Relaxed structures: In0.1875Al0.125Ga0.6875As/GaAs0.8125P0.1875 on GaAs(001)

Each layer is strained to the substrate's lattice, and an alloy is one quasirandom cell.

A superlattice of the two layers (Al2As44Ga41In5P4), relaxed in r2SCAN:
96
Lattice="7.9917 0 0 0 7.9917 0 0 0 34.1562" pbc="T T T"
Ga -0.001 3.999 0.733
Ga 3.995 4.04 0.746
In 3.995 7.947 0.758
In 0 7.989 0.776
As 1.981 4.007 2.173
As 6.009 4.007 2.173
As 2.002 7.986 2.389
As 5.989 7.986 2.389
Ga 1.986 2.056 3.674
Ga 6.005 2.056 3.674
Ga 1.973 5.939 3.69
Ga 6.015 5.939 3.689
As 3.995 2.105 5.049
As 3.995 5.89 5.05
As 0 2.01 5.123
As 7.989 5.983 5.142
Ga 0.001 3.993 6.547
Ga 3.996 3.998 6.55
Al -0.001 0.003 6.566
In 3.994 0.001 6.56
As 1.998 3.986 7.954
As 5.995 3.994 7.953
As 6.087 0.002 8.09
As 1.9 7.991 8.092
Al 1.983 2.042 9.43
Ga 6.009 2.05 9.432
Ga 1.983 5.936 9.424
Ga 6.009 5.941 9.427
As 0.003 2.112 10.847
As 3.994 2.092 10.813
As 0 5.885 10.848
As 3.996 5.905 10.815
In 3.998 0.004 12.344
In 7.991 0.003 12.345
Ga 3.998 3.997 12.335
Ga 7.99 3.998 12.373
As 2.007 3.996 13.786
As 5.985 3.997 13.788
As 1.999 0.004 13.965
As 5.994 0.004 13.967
Ga 1.997 2.042 15.281
Ga 5.995 2.043 15.282
Ga 2.002 5.954 15.272
Ga 5.99 5.954 15.274
As 0.001 2.029 16.701
As 3.996 2.026 16.689
As 0.001 5.966 16.678
As 3.996 5.969 16.686
Ga 3.996 0.001 18.07
Ga 0.001 4.009 18.128
Ga 3.996 3.997 18.118
Ga 0.001 7.981 18.074
As 2.003 4.007 19.524
As 5.989 4.007 19.524
As 2.002 7.982 19.49
As 5.99 7.982 19.49
Ga 1.996 1.992 20.896
Ga 5.996 1.992 20.895
Ga 2.04 6 20.936
Ga 5.952 6 20.936
As 0 1.995 22.311
As 3.996 1.995 22.29
As 0 5.997 22.31
P 3.996 5.998 22.29
Ga 3.996 4.042 23.65
Ga 3.996 7.947 23.65
Ga 0 3.998 23.719
Ga 0 7.99 23.72
As 2.023 4.003 25.097
As 5.969 4.003 25.097
As 2.023 7.985 25.088
As 5.969 7.985 25.088
Ga 2.055 1.992 26.496
Ga 5.937 1.992 26.496
Ga 2.048 6 26.506
Ga 5.944 6 26.506
As 0 1.984 27.86
P 3.996 1.987 27.861
As 0 6.007 27.86
P 3.996 6.004 27.862
Ga 3.996 0 29.201
Ga 0 4.002 29.237
Ga 3.996 3.995 29.152
Ga 0 7.984 29.294
As 2.025 4.001 30.59
As 5.967 4.001 30.59
As 2.028 7.981 30.669
As 5.964 7.981 30.669
Ga 2.015 2.032 32.021
Ga 5.976 2.032 32.021
Ga 2.059 5.953 32.057
Ga 5.933 5.953 32.057
As 0 2.08 33.398
As 3.996 2.088 33.44
As 0 5.911 33.394
P 3.996 5.898 33.433
